Relaxed crystal structures

Cu2HgGeTe2S2 (Fmm2), relaxed in r2SCAN+rVV10:
{"group": "Fmm2", "cell": {"a": 8.226, "b": 8.288, "c": 11.144}, "sites": [["Cu", "8b", 0.25, 0.25, 0], ["Hg", "4a", 0, 0, 0.2175], ["Ge", "4a", 0, 0, 0.7112], ["Te", "8c", 0, 0.2334, 0.8641], ["S", "8d", 0.2238, 0, 0.5892]]}

Cs2LiCuTeSe (P4/nmm), relaxed in r2SCAN+rVV10:
{"group": "P4/nmm", "origin": 2, "cell": {"a": 4.669, "c": 16.307}, "sites": [["Cu", "2a", 0.75, 0.25, 0], ["Li", "2b", 0.75, 0.25, 0.5], ["Te", "2c", 0.25, 0.25, 0.0843], ["Se", "2c", 0.25, 0.25, 0.5804], ["Cs", "2c", 0.25, 0.25, 0.8204], ["Cs", "2c", 0.25, 0.25, 0.3348]]}

Cs2Cu4Te3S12 (R3), relaxed in r2SCAN+rVV10:
{"group": "R3", "cell": {"a": 10.223, "c": 20.232}, "sites": [["Cs", "3a", 0, 0, 0.795], ["Cs", "3a", 0, 0, 0.2307], ["Cu", "3a", 0, 0, 0.073], ["Cu", "9b", 0.0397, 0.8722, 0.9736], ["Te", "9b", 0.4142, 0.9198, 0.0556], ["S", "9b", 0.0093, 0.785, 0.0796], ["S", "9b", 0.2451, 0.0533, 0.9279], ["S", "9b", 0.2116, 0.864, 0.132], ["S", "9b", 0.4381, 0.1252, 0.9897]]}

CsCuTeS3 (C2/m), relaxed in r2SCAN+rVV10:
{"group": "C2/m", "cell": {"a": 12.951, "b": 7.244, "c": 12.078, "beta": 142.21}, "sites": [["Cs", "4i", 0.758, 0, 0.181], ["Cu", "4i", 0.9258, 0, 0.036], ["Te", "4i", 0.251, 0, 0.3956], ["S", "4i", 0.3147, 0, 0.2551], ["S", "8j", 0.0477, 0.2446, 0.2353]]}

CsCuTeS7 (C2), relaxed in r2SCAN+rVV10:
{"group": "C2", "cell": {"a": 12.89, "b": 7.424, "c": 13.907, "beta": 122.41}, "sites": [["Cs", "4c", 0.687, 0, 0.1136], ["Cu", "4c", 0.8992, 0.003, 0.0104], ["Te", "4c", 0.0874, 0.0085, 0.241], ["S", "4c", 0.2234, 0.0067, 0.1752], ["S", "4c", 0.9471, 0.2442, 0.1374], ["S", "4c", 0.9519, 0.7662, 0.1399], ["S", "4c", 0.7887, 0.1431, 0.3892], ["S", "4c", 0.7946, 0.8777, 0.4375], ["S", "4c", 0.9323, 0.2832, 0.5186], ["S", "4c", 0.9193, 0.7374, 0.4192]]}

CsCuTeS7 (P21), relaxed in r2SCAN+rVV10:
{"group": "P2_1", "cell": {"a": 12.768, "b": 7.396, "c": 12.896, "beta": 111.46}, "sites": [["Cs", "2a", 0.1121, 0, 0.1743], ["Cs", "2a", 0.1313, 0.5023, 0.6824], ["Cu", "2a", 0.0066, -0.0003, 0.6401], ["Cu", "2a", 0.0149, 0.0012, 0.8625], ["Te", "2a", 0.2222, 0.5179, 0.3939], ["Te", "2a", 0.2455, 0.9948, 0.899], ["S", "2a", 0.1112, 0.7482, 0.4303], ["S", "2a", 0.1251, 0.2672, 0.4313], ["S", "2a", 0.1378, 0.7601, 0.9362], ["S", "2a", 0.1436, 0.2393, 0.9351], ["S", "2a", 0.169, 0.5114, 0.1973], ["S", "2a", 0.1905, 0.991, 0.7025], ["S", "2a", 0.3787, 0.1839, 0.3406], ["S", "2a", 0.4095, 0.2426, 0.7056], ["S", "2a", 0.4094, 0.5919, 0.873], ["S", "2a", 0.4457, 0.7518, 0.3325], ["S", "2a", 0.4571, 0.3269, 0.8682], ["S", "2a", 0.4586, 0.9654, 0.4366], ["S", "2a", 0.4644, 0.2618, 0.1313], ["S", "2a", 0.4942, 0.3236, 0.2946]]}

CsCuTeS7 (P21), relaxed in PBEsol:
{"group": "P2_1", "cell": {"a": 12.802, "b": 7.307, "c": 12.987, "beta": 109.33}, "sites": [["Cs", "2a", 0.1136, 0, 0.1685], ["Cs", "2a", 0.1271, 0.5058, 0.6738], ["Cu", "2a", -0.0027, 1.0069, 0.6408], ["Cu", "2a", 0.0169, 0.0014, 0.8608], ["Te", "2a", 0.2194, 0.5146, 0.3807], ["Te", "2a", 0.2344, 0.9959, 0.8855], ["S", "2a", 0.1159, 0.7564, 0.4244], ["S", "2a", 0.1239, 0.2646, 0.4277], ["S", "2a", 0.1318, 0.7532, 0.9288], ["S", "2a", 0.1371, 0.2454, 0.9293], ["S", "2a", 0.1637, 0.5059, 0.1871], ["S", "2a", 0.1777, 0.9967, 0.6913], ["S", "2a", 0.3809, 0.1684, 0.3433], ["S", "2a", 0.3983, 0.2243, 0.7071], ["S", "2a", 0.4049, 0.5838, 0.8731], ["S", "2a", 0.4615, 0.7363, 0.3415], ["S", "2a", 0.4454, 0.3115, 0.8668], ["S", "2a", 0.4739, 0.9608, 0.4393], ["S", "2a", 0.4621, 0.2431, 0.1266], ["S", "2a", 0.4836, 0.3227, 0.2843]]}

CsCuTeS7 (P-1), relaxed in r2SCAN+rVV10:
{"group": "P-1", "cell": {"a": 7.37, "b": 7.35, "c": 24.641, "alpha": 90.04, "beta": 79.79, "gamma": 119.81}, "sites": [["Cs", "2i", 0.3542, 0.6851, 0.211], ["Cs", "2i", 0.9495, 0.4737, 0.0978], ["Cu", "2i", -0.0612, -0.0399, 0.1645], ["Cu", "2i", 0.365, 0.1856, 0.1417], ["Te", "2i", -0.0159, 0.0069, 0.2723], ["Te", "2i", 0.3233, 0.1606, 0.0321], ["S", "2i", 0.3539, 0.1914, 0.2308], ["S", "2i", 0.952, -0.035, 0.0753], ["S", "2i", 0.8442, 0.166, 0.2219], ["S", "2i", 0.8465, 0.6837, 0.2313], ["S", "2i", 0.4542, 0.4714, 0.0805], ["S", "2i", 0.4646, -0.0065, 0.0814], ["S", "2i", 0.3079, 0.9318, 0.3652], ["S", "2i", 0.4222, 0.7265, 0.358], ["S", "2i", 0.5625, 0.2349, 0.343], ["S", "2i", 0.4302, 0.6364, 0.4363], ["S", "2i", 0.9175, 0.3054, 0.4225], ["S", "2i", 0.7944, 1.0627, 0.484], ["S", "2i", 0.6714, 0.3544, 0.4133], ["S", "2i", 0.7427, 0.797, 0.4465]]}
